Relaxed surfaces of Sn3TeS5 (I212121)

Miller indices refer to the conventional cell with roughly a = 5.8 Å, b = 5.8 Å, c = 31.6 Å. A slab's termination, or an adsorbate's site, needn't be the most stable one. Unless it was free, the lattice is the bulk crystal's, which may come from another functional.

A (013) slab (60 S, 36 Sn and 12 Te atoms), relaxed in r2SCAN+rVV10 with the first 42 atoms held:
108
Lattice="11.7459 0 0 2.9365 17.5987 0 0 0 29.8041" pbc="T T F"
S 4.403 0.944 12.274
S 10.276 0.944 12.274
Te 4.703 12.584 12.335
Te 10.576 12.584 12.335
S 1.466 6.625 12.396
S 7.339 6.625 12.396
S 4.381 16.493 13.522
S 10.254 16.493 13.522
S 4.405 4.551 13.633
S 10.278 4.551 13.633
S 7.365 10.218 13.763
S 13.238 10.218 13.763
Sn 2.936 0.679 14.167
Sn 8.809 0.679 14.167
Sn 5.873 6.344 14.286
Sn 11.746 6.344 14.286
Sn 2.936 12.076 14.365
Sn 8.809 12.076 14.365
S 1.47 2.464 14.851
S 7.343 2.464 14.851
Te 7.042 14.098 14.902
Te 12.915 14.098 14.902
S 4.407 8.134 14.953
S 10.28 8.134 14.953
Sn 2.936 16.12 15.439
Sn 8.809 16.12 15.439
Sn 2.936 4.254 15.518
Sn 8.809 4.254 15.518
Sn 5.873 9.919 15.637
Sn 11.746 9.919 15.637
S 4.428 0.38 16.041
S 10.301 0.38 16.041
S 1.468 6.047 16.171
S 7.341 6.047 16.171
S 4.381 11.703 16.282
S 10.254 11.703 16.282
S 4.403 3.972 17.408
S 10.276 3.972 17.408
S 7.339 9.653 17.53
S 13.212 9.653 17.53
Te 4.703 15.612 17.469
Te 10.576 15.612 17.469
Te 5.194 8.358 7.288
S 13.211 17.092 7.891
S 7.279 17.178 7.874
S 9.757 1.457 8.348
S 4.571 13.939 8.336
S 3.845 1.531 8.398
S 10.478 13.809 8.373
S 1.447 7.234 8.634
S 6.968 7.35 8.619
Sn 9.268 9.023 8.62
Sn 6.124 3.432 8.67
Sn 12.072 3.58 8.695
Te 13.37 11.138 9.006
Te 7.377 11.157 9.131
Sn 3.171 8.861 9.196
Sn 11.778 15.616 9.308
Sn 5.919 15.681 9.347
S 10.348 5.121 9.699
S 4.378 4.886 9.825
Sn 8.92 13.105 10.187
Sn 3.116 13.17 10.164
S 4.252 17.134 10.237
S 10.145 17.091 10.217
Sn 11.676 6.951 10.533
Sn 2.727 1.438 10.622
Sn 8.652 1.384 10.563
Sn 5.678 6.695 10.659
S 7.188 3.192 10.929
S 1.262 3.242 10.998
S 10.135 8.736 10.955
S 13.293 14.811 11.029
S 7.461 14.889 11.027
S 4.291 8.559 11.299
S 7.242 2.103 18.492
S 7.383 13.372 18.694
S 4.617 7.073 18.829
S 1.372 1.704 18.874
S 10.253 7.721 18.995
S 13.351 13.3 19
Sn 8.671 3.912 19.191
Sn 5.713 9.148 19.223
Sn 2.9 3.51 19.252
Sn 11.625 9.625 19.425
S 10.137 11.484 19.52
Sn 8.816 15.152 19.531
S 4.252 11.02 19.596
Sn 3.115 15.094 19.673
Sn 2.386 7.512 19.768
S 1.397 5.279 19.888
S 7.49 5.779 20.042
Sn 5.925 12.522 20.435
Te 7.287 17.201 20.548
Sn 6.085 1.739 20.565
Sn 11.652 12.95 20.684
Te 13.317 16.997 20.801
S 4.422 3.411 21.144
Sn 0.505 1.548 21.226
S 9.912 3.162 21.23
Sn 9.196 7.273 21.208
S 6.853 9.105 21.432
S 13.038 9.926 21.437
S 4.717 14.352 21.426
S 10.209 14.701 21.48
S 7.35 11.075 21.882
Te 8.121 2.093 22.491
S 12.31 11.548 22.546
